Relaxed structures from a DFT study of Cr on W's site beside an adatom of H in free-standing monolayer 2H-WS2

They can include metastable forms and reference structures, such as a clean host or a free molecule. Learned potentials proposed many of the starting structures, and made any amorphous part.

A slab (CrHS72W35, charge +1, net moment 2 μB), relaxed in r2SCAN+rVV10:
109
Lattice="19.0199 0 0 -9.5099 16.4717 0 0 0 19" pbc="T T F"
S 9.501 1.832 7.742
S 12.666 1.832 7.722
S 15.836 1.841 7.707
S -0.002 1.864 7.707
S -1.588 4.602 7.72
S 7.922 4.575 7.75
S 11.087 4.581 7.737
S 14.256 4.587 7.725
S -3.174 7.331 7.735
S 0.004 7.326 7.737
S 3.175 7.316 7.747
S 12.675 7.328 7.744
S -1.587 10.07 7.746
S 1.584 10.064 7.741
S 4.759 10.06 7.747
S -0.007 12.81 7.745
S 3.163 12.803 7.732
S 6.337 12.797 7.744
S 4.728 15.549 7.715
S 7.899 15.542 7.718
S 1.572 15.553 7.731
S 3.179 1.787 7.8
S 6.333 1.827 7.769
S 1.596 4.57 7.751
S 4.757 4.564 7.761
S 6.343 7.318 7.752
S 9.51 7.326 7.753
S -4.756 10.073 7.761
S 7.938 10.071 7.761
S 11.093 10.075 7.773
S -6.337 12.821 7.816
S -3.18 12.816 7.776
S 9.552 12.838 7.806
S -4.77 15.556 7.813
S -1.592 15.554 7.754
S -7.968 15.577 7.99
Cr 18.881 0.123 9.162
W 6.359 0 9.338
W 9.513 0.001 9.305
W 12.668 0.001 9.286
W 1.59 2.741 9.32
W 4.757 2.747 9.342
W 7.927 2.748 9.317
W 11.094 2.747 9.296
W 14.259 2.749 9.279
W 17.419 2.765 9.266
W -0.002 5.496 9.296
W 3.173 5.491 9.316
W 6.343 5.49 9.317
W 9.509 5.491 9.309
W 12.675 5.492 9.298
W 15.845 5.495 9.29
W -1.584 8.235 9.303
W 1.588 8.234 9.305
W 4.755 8.234 9.312
W 7.924 8.236 9.318
W 11.097 8.233 9.32
W 14.265 8.231 9.309
W -3.162 10.975 9.324
W 0.002 10.979 9.307
W 3.168 10.979 9.303
W 6.343 10.973 9.313
W 9.509 10.99 9.343
W 12.685 10.964 9.343
W -1.578 13.725 9.322
W 1.586 13.725 9.299
W 4.744 13.727 9.292
W 7.901 13.721 9.313
W 6.322 16.465 9.262
W 3.211 0.005 9.43
W -7.887 13.685 9.429
W -4.74 13.723 9.369
S -0.017 1.794 10.794
S 15.848 1.832 10.828
S -1.591 4.574 10.848
S 4.749 15.564 10.844
S 7.945 15.583 10.776
S 6.357 1.839 10.895
S 9.521 1.832 10.869
S 12.683 1.83 10.85
S 3.169 1.864 10.926
S 1.575 4.582 10.869
S 4.758 4.589 10.888
S 7.931 4.578 10.879
S 11.098 4.572 10.865
S 14.264 4.571 10.851
S -3.167 7.313 10.865
S 0 7.319 10.865
S 3.168 7.323 10.875
S 6.338 7.321 10.879
S 9.51 7.315 10.879
S 12.684 7.309 10.874
S -4.737 10.041 10.888
S 11.091 10.048 10.898
S -1.573 10.056 10.875
S 1.587 10.064 10.869
S 4.75 10.065 10.872
S 7.915 10.059 10.888
S -6.285 12.743 10.944
S -3.138 12.795 10.902
S 0.014 12.808 10.873
S 3.168 12.812 10.863
S 6.315 12.811 10.867
S 9.483 12.813 10.92
S -4.671 15.553 10.941
S -1.555 15.555 10.886
S 1.591 15.557 10.861
S -7.602 15.377 11.248
H -8.777 16.043 11.293

A slab (CrHS72W35, charge +1), relaxed in HSE06:
109
Lattice="18.9535 0 0 -9.4768 16.4142 0 0 0 19" pbc="T T F"
S 6.315 1.825 7.349
S 9.476 1.825 7.346
S 15.798 1.827 7.348
S 4.738 4.556 7.349
S 7.897 4.559 7.347
S 11.057 4.56 7.346
S 14.217 4.56 7.347
S -3.157 7.292 7.347
S 0.001 7.292 7.347
S 3.16 7.291 7.348
S 6.319 7.294 7.347
S 9.477 7.295 7.346
S 12.637 7.296 7.346
S -4.741 10.034 7.347
S -1.58 10.031 7.346
S 1.581 10.03 7.346
S 4.741 10.028 7.348
S 11.058 10.032 7.348
S -3.161 12.769 7.348
S 0 12.768 7.346
S 6.319 12.763 7.348
S 9.482 12.767 7.349
S -1.582 15.505 7.348
S 1.578 15.505 7.348
S 4.736 15.504 7.348
S 0.014 1.758 7.412
S 3.154 1.82 7.358
S 12.638 1.825 7.352
S -1.571 4.547 7.354
S 1.579 4.553 7.352
S 7.9 10.032 7.353
S -6.324 12.78 7.355
S 3.162 12.768 7.351
S -7.947 15.547 7.412
S -4.744 15.504 7.352
S 7.964 15.54 7.464
Cr 0.053 0.031 8.94
W 6.316 0.003 8.909
W 9.475 0.003 8.906
W 12.633 -0.001 8.911
W 15.755 0.028 8.915
W -1.567 2.723 8.915
W 1.578 2.738 8.919
W 4.739 2.736 8.912
W 7.897 2.736 8.906
W 11.055 2.738 8.906
W 14.218 2.742 8.911
W -3.157 5.468 8.907
W 0.004 5.471 8.909
W 3.161 5.468 8.909
W 6.318 5.471 8.906
W 9.478 5.472 8.905
W 12.636 5.472 8.905
W -4.737 8.207 8.904
W -1.578 8.205 8.904
W 1.58 8.206 8.905
W 4.74 8.204 8.906
W 7.899 8.205 8.907
W 11.057 8.207 8.906
W -6.32 10.946 8.908
W -3.159 10.944 8.905
W 0.001 10.943 8.904
W 3.16 10.94 8.906
W 6.316 10.94 8.912
W 9.484 10.942 8.912
W 7.902 13.629 8.916
W -7.902 13.695 8.917
W -4.737 13.682 8.91
W -1.58 13.679 8.905
W 1.578 13.681 8.906
W 4.743 13.681 8.911
W -6.317 16.411 8.92
S 7.972 15.545 10.302
S 0.016 1.787 10.44
S -7.921 15.535 10.44
S 3.163 1.826 10.476
S 6.32 1.825 10.468
S 9.476 1.825 10.465
S 12.632 1.828 10.466
S 15.791 1.84 10.479
S -1.574 4.556 10.467
S 1.581 4.565 10.472
S 4.741 4.561 10.468
S 7.899 4.56 10.464
S 11.056 4.561 10.464
S 14.214 4.567 10.467
S -3.157 7.294 10.463
S 0.001 7.297 10.465
S 3.159 7.294 10.465
S 6.319 7.293 10.466
S 9.479 7.293 10.465
S 12.638 7.296 10.463
S -4.738 10.032 10.464
S -1.579 10.031 10.462
S 1.579 10.03 10.463
S 4.736 10.025 10.467
S 7.9 10.025 10.467
S 11.062 10.026 10.468
S -6.317 12.773 10.468
S -3.157 12.766 10.466
S -0.001 12.766 10.463
S 3.157 12.765 10.463
S 6.308 12.756 10.477
S 9.489 12.755 10.48
S -4.733 15.5 10.473
S -1.58 15.503 10.465
S 1.573 15.503 10.466
S 4.725 15.499 10.476
H 7.964 15.542 11.654

A slab (CrHS72W35, charge +1, net moment 2 μB), relaxed in HSE06:
109
Lattice="18.9535 0 0 -9.4768 16.4142 0 0 0 19" pbc="T T F"
S 3.18 1.83 7.34
S 0.003 1.886 7.338
S 1.59 4.597 7.35
S -7.848 15.473 7.324
S 6.333 1.826 7.363
S 9.486 1.824 7.382
S 12.643 1.82 7.407
S 15.798 1.776 7.434
S 14.213 4.548 7.392
S -1.59 4.583 7.374
S 4.749 4.571 7.36
S 7.907 4.562 7.375
S 11.06 4.556 7.389
S -3.165 7.298 7.381
S -0.001 7.311 7.367
S 3.165 7.309 7.369
S 6.324 7.3 7.38
S 9.478 7.296 7.387
S 12.633 7.292 7.387
S -4.742 10.027 7.381
S -1.58 10.033 7.377
S 1.582 10.037 7.381
S 4.739 10.034 7.391
S 7.897 10.033 7.403
S 11.048 10.029 7.393
S -6.319 12.753 7.381
S -3.153 12.759 7.372
S 0.005 12.767 7.383
S 3.163 12.768 7.407
S 6.317 12.767 7.435
S 9.44 12.771 7.427
S -4.706 15.49 7.353
S -1.567 15.5 7.373
S 1.583 15.501 7.397
S 4.73 15.491 7.438
S 7.924 15.521 7.606
Cr 0.193 0.072 8.769
W 3.191 0.001 8.892
W 6.327 0.001 8.923
W 9.473 0.002 8.943
W 4.744 2.74 8.911
W 7.901 2.737 8.932
W -1.561 2.77 8.936
W 1.588 2.763 8.889
W 0.006 5.488 8.922
W 3.169 5.483 8.92
W 6.321 5.47 8.931
W 9.478 5.471 8.943
W 12.638 5.47 8.948
W 15.787 5.475 8.942
W -4.74 8.208 8.943
W -1.579 8.21 8.935
W 1.58 8.209 8.932
W 4.738 8.204 8.94
W 7.899 8.201 8.95
W 11.056 8.203 8.948
W -3.159 10.941 8.936
W -0.002 10.942 8.94
W 12.637 10.936 8.944
W -7.894 13.671 8.941
W -4.731 13.676 8.926
W -1.579 13.677 8.935
W 12.618 0.001 8.974
W 11.054 2.735 8.952
W 14.222 2.735 8.967
W 3.154 10.936 8.953
W 6.308 10.924 8.969
W 9.479 10.936 8.967
W 7.87 13.625 9.042
W 1.571 13.674 8.955
W 4.724 13.665 8.991
W 6.249 16.39 9.038
S 0.011 1.803 10.394
S -7.919 15.531 10.413
S 3.16 1.819 10.454
S 6.313 1.826 10.48
S 9.467 1.826 10.503
S 12.626 1.835 10.523
S 15.811 1.84 10.529
S -1.568 4.586 10.491
S 1.59 4.566 10.471
S 4.738 4.556 10.48
S 7.895 4.557 10.495
S 11.053 4.562 10.506
S 14.217 4.57 10.513
S -3.157 7.301 10.498
S 0.002 7.299 10.491
S 3.157 7.291 10.491
S 6.315 7.284 10.499
S 9.478 7.288 10.507
S 12.638 7.295 10.505
S -4.734 10.031 10.501
S -1.582 10.03 10.496
S 1.57 10.022 10.501
S 4.723 10.007 10.514
S 7.899 10.01 10.521
S 11.067 10.02 10.512
S 3.13 12.746 10.526
S 9.509 12.748 10.539
S -6.305 12.769 10.492
S -3.16 12.767 10.492
S -0.014 12.762 10.503
S -4.735 15.506 10.474
S -1.588 15.502 10.494
S 1.55 15.499 10.516
S 6.275 12.704 10.559
S 4.661 15.483 10.563
S 7.779 15.422 10.719
H 6.948 14.948 11.676

A slab (CrHS72W35, charge +1, net moment 2 μB), relaxed in HSE06:
109
Lattice="18.9535 0 0 -9.4768 16.4142 0 0 0 19" pbc="T T F"
S 12.618 1.828 7.737
S 15.776 1.84 7.718
S 0.002 1.882 7.706
S -1.586 4.591 7.735
S 14.203 4.573 7.741
S 3.145 12.757 7.746
S 1.562 15.499 7.746
S 4.7 15.494 7.727
S 7.842 15.472 7.719
S 3.169 1.78 7.82
S 6.312 1.822 7.786
S 9.466 1.827 7.758
S 1.592 4.562 7.765
S 4.741 4.55 7.777
S 7.894 4.561 7.766
S 11.047 4.567 7.753
S -3.164 7.307 7.753
S 0.002 7.302 7.754
S 3.162 7.293 7.762
S 6.321 7.295 7.767
S 9.476 7.302 7.769
S 12.629 7.305 7.761
S -4.739 10.036 7.78
S -1.584 10.035 7.764
S 1.576 10.029 7.757
S 4.738 10.023 7.761
S 7.91 10.037 7.774
S 11.054 10.043 7.791
S 6.301 12.745 7.753
S -6.305 12.772 7.833
S -3.167 12.771 7.796
S -0.009 12.765 7.762
S 9.521 12.801 7.825
S -4.747 15.499 7.83
S -1.585 15.5 7.772
S -7.926 15.515 8.014
Cr 18.786 0.138 9.152
W 9.479 0.002 9.318
W 12.619 0.003 9.297
W 15.764 -0.002 9.267
W 1.584 2.743 9.329
W 7.9 2.74 9.329
W 11.053 2.74 9.308
W 14.205 2.74 9.289
W 17.353 2.759 9.274
W -0.003 5.477 9.308
W 3.163 5.475 9.327
W 6.32 5.474 9.329
W 9.475 5.474 9.321
W 12.63 5.475 9.311
W 15.788 5.478 9.302
W -1.58 8.207 9.316
W 1.58 8.207 9.317
W 4.737 8.205 9.323
W 7.896 8.21 9.329
W 11.056 8.207 9.333
W 14.214 8.202 9.323
W -3.151 10.936 9.339
W 0.001 10.94 9.32
W 3.154 10.941 9.314
W 6.317 10.934 9.322
W -1.571 13.678 9.336
W 1.577 13.678 9.311
W 4.72 13.675 9.3
W 7.852 13.673 9.317
W 3.22 0.005 9.448
W 6.34 0.001 9.352
W 4.742 2.74 9.354
W 12.643 10.926 9.358
W 9.473 10.953 9.353
W -7.842 13.63 9.443
W -4.72 13.673 9.387
S -0.014 1.8 10.804
S 15.791 1.828 10.834
S 4.725 15.509 10.849
S 7.899 15.517 10.777
S 6.337 1.836 10.903
S 9.487 1.827 10.877
S 12.636 1.825 10.857
S 3.159 1.864 10.933
S -1.588 4.559 10.855
S 1.57 4.572 10.877
S 4.742 4.576 10.896
S 7.903 4.564 10.886
S 11.058 4.558 10.873
S 14.212 4.555 10.859
S -3.156 7.287 10.874
S -0.001 7.293 10.873
S 3.156 7.299 10.883
S 6.316 7.298 10.886
S 9.475 7.291 10.886
S 12.637 7.285 10.882
S -4.72 10.004 10.899
S -1.567 10.02 10.885
S 1.581 10.029 10.877
S 4.73 10.03 10.878
S 7.885 10.027 10.895
S 11.049 10.015 10.907
S -3.123 12.749 10.913
S 0.014 12.762 10.882
S 3.153 12.767 10.869
S 6.283 12.761 10.872
S 9.448 12.776 10.921
S -1.547 15.502 10.896
S 1.583 15.503 10.869
S -6.255 12.692 10.959
S -4.643 15.498 10.957
S -7.556 15.319 11.251
H -8.729 15.983 11.294

A slab (CrHS72W35, net moment 1 μB), relaxed in HSE06:
109
Lattice="18.9535 0 0 -9.4768 16.4142 0 0 0 19" pbc="T T F"
S -0.001 1.846 7.359
S 3.168 1.829 7.358
S 6.329 1.825 7.372
S 9.486 1.825 7.389
S 12.644 1.822 7.411
S 15.791 1.793 7.438
S -1.586 4.557 7.395
S 1.581 4.581 7.364
S 4.745 4.568 7.372
S 7.905 4.563 7.385
S 11.061 4.559 7.398
S 14.216 4.552 7.407
S -3.162 7.293 7.395
S -0.003 7.3 7.383
S 3.162 7.304 7.381
S 6.324 7.302 7.389
S 9.479 7.299 7.398
S 12.635 7.295 7.4
S -4.742 10.029 7.395
S -1.58 10.03 7.388
S 1.582 10.035 7.389
S 4.743 10.037 7.399
S 7.9 10.038 7.411
S 11.05 10.035 7.407
S -6.323 12.761 7.395
S -3.155 12.761 7.383
S 0.006 12.766 7.389
S 3.168 12.772 7.408
S 6.327 12.779 7.436
S 9.449 12.778 7.438
S -7.879 15.49 7.359
S -4.719 15.492 7.364
S -1.57 15.5 7.381
S 1.588 15.503 7.399
S 4.754 15.504 7.436
S 7.944 15.529 7.56
Cr 0.138 0.079 8.821
W 6.323 0 8.931
W 9.475 0 8.947
W 4.743 2.738 8.922
W 7.899 2.736 8.939
W 1.586 2.753 8.91
W 0.005 5.475 8.938
W 3.161 5.475 8.931
W 6.32 5.472 8.939
W -1.579 8.208 8.947
W 1.58 8.208 8.942
W 4.738 8.205 8.947
W -3.158 10.942 8.947
W 0 10.942 8.946
W -4.732 13.68 8.938
W -1.578 13.678 8.942
W -6.299 16.411 8.91
W 12.626 0 8.972
W -1.579 2.738 8.96
W 11.056 2.737 8.958
W 14.215 2.737 8.977
W -3.158 5.473 8.957
W 9.478 5.472 8.951
W 12.637 5.472 8.959
W -4.737 8.208 8.955
W 7.898 8.206 8.958
W 11.057 8.207 8.959
W -6.316 10.942 8.957
W 3.157 10.94 8.956
W 6.314 10.934 8.972
W 9.478 10.942 8.977
W -7.895 13.678 8.96
W 1.576 13.677 8.956
W 4.731 13.674 8.987
W 7.88 13.651 9.036
W 6.285 16.413 9.036
S 0.017 1.78 10.434
S -7.926 15.538 10.434
S 3.158 1.823 10.468
S 6.313 1.824 10.489
S 9.468 1.824 10.506
S 12.624 1.83 10.528
S 15.802 1.851 10.546
S -1.566 4.567 10.508
S 1.585 4.556 10.489
S 4.737 4.555 10.489
S 7.893 4.557 10.501
S 11.053 4.561 10.514
S 14.216 4.57 10.523
S -3.154 7.299 10.512
S 0.004 7.294 10.501
S 3.157 7.289 10.498
S 6.314 7.287 10.506
S 9.477 7.291 10.514
S 12.638 7.296 10.516
S -4.732 10.033 10.512
S -1.579 10.031 10.505
S 1.574 10.025 10.506
S 4.727 10.015 10.516
S 7.897 10.018 10.528
S 11.066 10.026 10.523
S -6.305 12.774 10.508
S -3.158 12.77 10.501
S -0.008 12.764 10.506
S 3.139 12.755 10.525
S 9.504 12.759 10.546
S -4.738 15.509 10.489
S -1.586 15.503 10.498
S 1.56 15.5 10.516
S 6.285 12.724 10.555
S 4.686 15.495 10.555
S 7.8 15.446 10.722
H 6.938 14.948 11.642

A slab (CrHS72W35, net moment 1 μB), relaxed in HSE06:
109
Lattice="18.9535 0 0 -9.4768 16.4142 0 0 0 19" pbc="T T F"
S -0.003 1.847 7.719
S 3.168 1.829 7.713
S 6.329 1.825 7.724
S 9.487 1.825 7.741
S 1.581 4.58 7.719
S 4.745 4.568 7.724
S 7.905 4.564 7.736
S 11.062 4.559 7.75
S -3.162 7.293 7.748
S -0.002 7.3 7.737
S 3.162 7.305 7.733
S 6.324 7.303 7.741
S 9.479 7.3 7.75
S -4.741 10.029 7.748
S -1.579 10.031 7.741
S 1.584 10.037 7.744
S -3.156 12.762 7.737
S 0.007 12.767 7.744
S -7.879 15.488 7.719
S -4.72 15.493 7.719
S -1.57 15.5 7.734
S 12.646 1.821 7.768
S 15.792 1.784 7.802
S 14.217 4.549 7.761
S -1.588 4.555 7.751
S 12.635 7.295 7.752
S 4.742 10.04 7.754
S 7.9 10.041 7.768
S 11.048 10.037 7.761
S -6.326 12.761 7.751
S 3.174 12.775 7.772
S 6.329 12.785 7.806
S 9.442 12.784 7.802
S 1.589 15.501 7.755
S 4.76 15.503 7.806
S 7.941 15.527 7.945
Cr 0.143 0.082 9.181
W 6.323 0 9.284
W 9.475 0 9.3
W 12.624 0 9.331
W -1.581 2.741 9.319
W 4.744 2.739 9.276
W 7.899 2.737 9.291
W 11.055 2.737 9.311
W 14.216 2.737 9.336
W 1.589 2.754 9.266
W -3.159 5.474 9.311
W 0.004 5.476 9.293
W 3.162 5.476 9.284
W 6.32 5.472 9.291
W 9.478 5.472 9.303
W 12.636 5.472 9.312
W -4.737 8.208 9.308
W -1.579 8.208 9.3
W 1.58 8.208 9.295
W 4.738 8.205 9.3
W 7.898 8.205 9.311
W 11.057 8.207 9.312
W -6.315 10.94 9.311
W -3.158 10.942 9.3
W 0 10.942 9.301
W 3.156 10.94 9.314
W 6.312 10.932 9.331
W 9.478 10.942 9.336
W -7.894 13.674 9.32
W -4.732 13.68 9.293
W -1.578 13.678 9.296
W 1.576 13.677 9.314
W -6.297 16.412 9.266
W 15.76 0.002 9.414
W 7.882 13.646 9.414
W 4.733 13.675 9.358
S 0.015 1.798 10.797
S 3.161 1.825 10.823
S 6.315 1.825 10.841
S 1.587 4.559 10.843
S 4.738 4.556 10.841
S -7.912 15.528 10.797
S -4.735 15.509 10.843
S 9.467 1.825 10.858
S 12.621 1.832 10.884
S 15.798 1.856 10.913
S -1.568 4.573 10.864
S 7.893 4.557 10.852
S 11.052 4.562 10.866
S 14.215 4.573 10.878
S -3.154 7.3 10.865
S 0.003 7.295 10.854
S 3.157 7.289 10.851
S 6.314 7.286 10.858
S 9.477 7.29 10.866
S 12.638 7.296 10.868
S -4.731 10.032 10.865
S -1.579 10.031 10.858
S 1.572 10.024 10.862
S 4.725 10.011 10.873
S 7.897 10.014 10.884
S 11.068 10.024 10.878
S 6.278 12.706 10.926
S -6.301 12.769 10.864
S -3.157 12.769 10.854
S -0.01 12.764 10.862
S 3.135 12.753 10.887
S 9.506 12.753 10.913
S -1.586 15.503 10.851
S 1.556 15.501 10.873
S 4.667 15.497 10.927
S 7.599 15.33 11.215
H 8.768 16.004 11.287

A slab (CrHS72W35, net moment 3 μB), relaxed in HSE06:
109
Lattice="18.9535 0 0 -9.4768 16.4142 0 0 0 19" pbc="T T F"
S -7.775 15.438 7.304
S 3.179 1.833 7.369
S 6.336 1.828 7.391
S 9.482 1.827 7.413
S 12.626 1.822 7.438
S -0.014 1.851 7.385
S -1.594 4.579 7.402
S 1.582 4.573 7.388
S 4.745 4.572 7.395
S 7.901 4.569 7.408
S 11.053 4.564 7.421
S 14.203 4.558 7.427
S -3.164 7.296 7.415
S 0 7.298 7.406
S 3.162 7.302 7.405
S 6.321 7.306 7.414
S 9.474 7.305 7.419
S 12.63 7.3 7.42
S -4.734 10.023 7.412
S -1.573 10.025 7.409
S 1.585 10.032 7.415
S 4.741 10.039 7.426
S 7.896 10.045 7.436
S 11.048 10.038 7.423
S -6.301 12.742 7.406
S -3.139 12.751 7.399
S 0.012 12.761 7.414
S 3.166 12.769 7.441
S -4.675 15.483 7.37
S -1.556 15.495 7.4
S 1.58 15.499 7.428
S 15.772 1.804 7.471
S 6.322 12.788 7.469
S 9.442 12.789 7.452
S 4.72 15.499 7.463
S 7.941 15.579 7.673
Cr 0.329 0.025 8.788
W 1.586 2.739 8.927
W 4.746 2.738 8.94
W -4.713 13.672 8.95
W -6.253 16.403 8.909
W -3.136 16.412 8.949
W 9.473 0.001 8.973
W 12.606 0 9.007
W 7.897 2.741 8.962
W 11.045 2.741 8.984
W 14.194 2.746 9.002
W -1.605 2.779 8.97
W 0.001 5.471 8.959
W 3.159 5.473 8.955
W 6.318 5.476 8.963
W 9.472 5.478 8.974
W 12.628 5.48 8.981
W 15.788 5.477 8.976
W -4.739 8.208 8.975
W -1.578 8.205 8.969
W 1.581 8.204 8.967
W 4.737 8.206 8.973
W 7.896 8.211 8.981
W 11.053 8.213 8.979
W -6.308 10.934 8.973
W -3.151 10.936 8.967
W 0.002 10.937 8.972
W 3.155 10.936 8.986
W 6.31 10.938 9
W 9.481 10.951 8.994
W -7.873 13.672 8.958
W -1.571 13.672 8.964
W 1.573 13.674 8.987
W 4.722 13.676 9.024
W 15.683 0.001 9.081
W 7.878 13.654 9.066
S -0.023 1.766 10.431
S -7.854 15.522 10.447
S 3.164 1.81 10.479
S 6.314 1.824 10.508
S 9.46 1.828 10.532
S 1.582 4.541 10.506
S -1.573 4.58 10.533
S 4.736 4.552 10.51
S 7.89 4.561 10.525
S 11.045 4.57 10.538
S 14.205 4.581 10.545
S -3.157 7.3 10.532
S 0.003 7.289 10.523
S 3.156 7.285 10.524
S 6.314 7.29 10.531
S 9.474 7.298 10.537
S 12.633 7.304 10.537
S -4.729 10.031 10.532
S -1.577 10.025 10.529
S 1.573 10.019 10.534
S 4.727 10.013 10.545
S 7.901 10.025 10.549
S 11.066 10.032 10.541
S -6.293 12.768 10.516
S -3.151 12.763 10.52
S -0.009 12.757 10.534
S -4.711 15.5 10.501
S -1.581 15.498 10.523
S 1.544 15.497 10.549
S 12.607 1.837 10.558
S 15.782 1.873 10.566
S 3.133 12.748 10.557
S 6.287 12.725 10.586
S 9.516 12.772 10.559
S 4.642 15.487 10.61
S 7.782 15.467 10.725
H 6.985 14.966 11.696

A slab (CrHS72W35, charge -1, net moment 2 μB), relaxed in r2SCAN+rVV10:
109
Lattice="19.0199 0 0 -9.5099 16.4717 0 0 0 19" pbc="T T F"
S -7.838 15.512 7.339
S -0.015 1.815 7.409
S 3.172 1.833 7.384
S 6.35 1.83 7.393
S 9.513 1.832 7.413
S 12.67 1.831 7.436
S -1.597 4.563 7.421
S 1.577 4.577 7.398
S 4.755 4.582 7.399
S 7.926 4.584 7.41
S 11.092 4.581 7.423
S 14.256 4.578 7.434
S -3.172 7.314 7.421
S -0.003 7.315 7.415
S 3.17 7.324 7.41
S 6.341 7.332 7.416
S 9.507 7.332 7.423
S 12.676 7.327 7.425
S -4.751 10.059 7.418
S -1.579 10.057 7.414
S 1.591 10.065 7.416
S 4.76 10.077 7.425
S 7.926 10.084 7.436
S 11.088 10.077 7.429
S -6.328 12.794 7.411
S -3.152 12.796 7.402
S 0.012 12.804 7.413
S 3.182 12.818 7.434
S -4.705 15.536 7.375
S -1.565 15.548 7.4
S 1.591 15.554 7.421
S 15.814 1.823 7.458
S 6.353 12.841 7.46
S 9.483 12.837 7.452
S 4.761 15.565 7.453
S 7.989 15.637 7.624
Cr 0.275 0.023 8.84
W 1.575 2.744 8.949
W 4.757 2.742 8.949
W -6.287 16.448 8.927
W 7.921 2.747 8.966
W 17.381 2.743 8.994
W 11.082 2.751 8.986
W 14.242 2.755 9.008
W -3.168 5.491 8.989
W -0.001 5.482 8.974
W 3.165 5.486 8.964
W 6.336 5.494 8.969
W 9.504 5.497 8.98
W 12.671 5.5 8.989
W -4.752 8.236 8.985
W -1.584 8.231 8.979
W 1.584 8.233 8.975
W 4.753 8.237 8.978
W 7.922 8.243 8.987
W 11.092 8.245 8.987
W -6.33 10.977 8.983
W -3.162 10.975 8.975
W 0.004 10.975 8.977
W 3.168 10.98 8.987
W 6.337 10.986 9
W 9.512 10.995 9.001
W -7.903 13.725 8.972
W -4.731 13.721 8.959
W -1.576 13.72 8.968
W 1.582 13.724 8.985
W 4.747 13.733 9.016
W -3.152 16.466 8.955
W -0.001 16.47 8.974
W 3.152 16.467 9.001
W 15.77 0.038 9.069
W 7.915 13.729 9.052
S -0.007 1.758 10.474
S 3.169 1.815 10.495
S 6.334 1.826 10.518
S 9.493 1.83 10.538
S 1.583 4.554 10.527
S 4.749 4.565 10.522
S 7.915 4.575 10.533
S 11.082 4.583 10.547
S -3.166 7.321 10.548
S 0.003 7.312 10.537
S 3.166 7.31 10.534
S 6.334 7.317 10.54
S 9.505 7.324 10.546
S 12.677 7.33 10.549
S -4.745 10.067 10.545
S -1.58 10.061 10.54
S 1.582 10.057 10.543
S 4.747 10.057 10.55
S -6.316 12.816 10.532
S -3.159 12.808 10.532
S -0.004 12.804 10.54
S -7.892 15.58 10.47
S -4.73 15.551 10.518
S -1.584 15.552 10.53
S 12.649 1.837 10.562
S 15.818 1.879 10.591
S -1.579 4.572 10.55
S 14.253 4.596 10.557
S 7.926 10.067 10.558
S 11.103 10.072 10.553
S 3.154 12.802 10.558
S 6.321 12.791 10.581
S 9.54 12.827 10.567
S 1.561 15.552 10.55
S 4.688 15.554 10.6
S 7.839 15.554 10.719
H 7.008 15.031 11.661

A slab (CrHS72W35, charge -1, net moment 2 μB), relaxed in r2SCAN+rVV10:
109
Lattice="19.0199 0 0 -9.5099 16.4717 0 0 0 19" pbc="T T F"
S -7.837 15.513 7.739
S -0.017 1.814 7.818
S 3.174 1.834 7.784
S 6.35 1.831 7.79
S 9.514 1.832 7.81
S 12.672 1.83 7.839
S -1.598 4.558 7.825
S 1.577 4.574 7.801
S 4.755 4.583 7.798
S 7.926 4.585 7.807
S 11.093 4.582 7.821
S 14.257 4.575 7.836
S -3.172 7.312 7.821
S -0.002 7.312 7.815
S 3.17 7.324 7.81
S 6.342 7.334 7.815
S 9.507 7.334 7.821
S 12.675 7.327 7.823
S -4.751 10.058 7.815
S -1.578 10.056 7.812
S 1.592 10.065 7.816
S 4.761 10.08 7.828
S 7.926 10.088 7.84
S 11.086 10.079 7.828
S -6.33 12.793 7.81
S -3.152 12.795 7.799
S 0.014 12.803 7.811
S 3.187 12.819 7.843
S -4.704 15.536 7.771
S -1.564 15.547 7.797
S 1.592 15.552 7.821
S 15.814 1.813 7.872
S 6.357 12.849 7.877
S 9.475 12.843 7.86
S 4.764 15.563 7.865
S 7.983 15.637 8.052
Cr 0.28 0.017 9.234
W 4.759 2.743 9.348
W -6.282 16.45 9.326
W 1.58 2.741 9.352
W 7.922 2.748 9.363
W 17.38 2.745 9.404
W 11.082 2.751 9.385
W 14.241 2.756 9.414
W -3.169 5.491 9.391
W -0.002 5.48 9.376
W 3.166 5.486 9.364
W 6.337 5.495 9.367
W 9.505 5.498 9.378
W 12.671 5.5 9.388
W -4.753 8.236 9.383
W -1.584 8.23 9.378
W 1.584 8.232 9.375
W 4.753 8.237 9.379
W 7.922 8.244 9.387
W 11.092 8.245 9.386
W -6.33 10.976 9.38
W -3.162 10.974 9.372
W 0.004 10.974 9.376
W 3.168 10.978 9.39
W 6.336 10.986 9.407
W 9.513 10.996 9.405
W -7.903 13.723 9.374
W -4.731 13.72 9.356
W -1.576 13.719 9.365
W 1.58 13.723 9.387
W 4.747 13.735 9.431
W -3.151 16.465 9.351
W -0.002 16.47 9.371
W 3.148 16.466 9.405
W 15.76 0.037 9.495
W 7.92 13.73 9.475
S -0.008 1.78 10.895
S 3.176 1.815 10.896
S 6.337 1.826 10.916
S 9.492 1.831 10.935
S 1.585 4.555 10.928
S 4.752 4.566 10.92
S 7.916 4.575 10.93
S 11.081 4.584 10.945
S -3.167 7.323 10.947
S 0.002 7.312 10.937
S 3.166 7.31 10.934
S 6.335 7.317 10.939
S 9.506 7.324 10.945
S 12.677 7.331 10.947
S -4.744 10.066 10.942
S -1.581 10.061 10.938
S 1.58 10.056 10.943
S -6.313 12.814 10.931
S -3.159 12.807 10.928
S -0.007 12.803 10.939
S -7.88 15.573 10.87
S -4.726 15.551 10.916
S -1.585 15.551 10.926
S 12.645 1.838 10.963
S 15.811 1.882 11.003
S -1.581 4.577 10.955
S 14.251 4.599 10.959
S 4.746 10.055 10.953
S 7.928 10.065 10.96
S 11.105 10.071 10.952
S 3.149 12.799 10.963
S 6.316 12.78 10.999
S 9.544 12.825 10.977
S 1.555 15.552 10.952
S 4.664 15.552 11.018
H 8.79 16.2 11.221
S 7.648 15.452 11.261
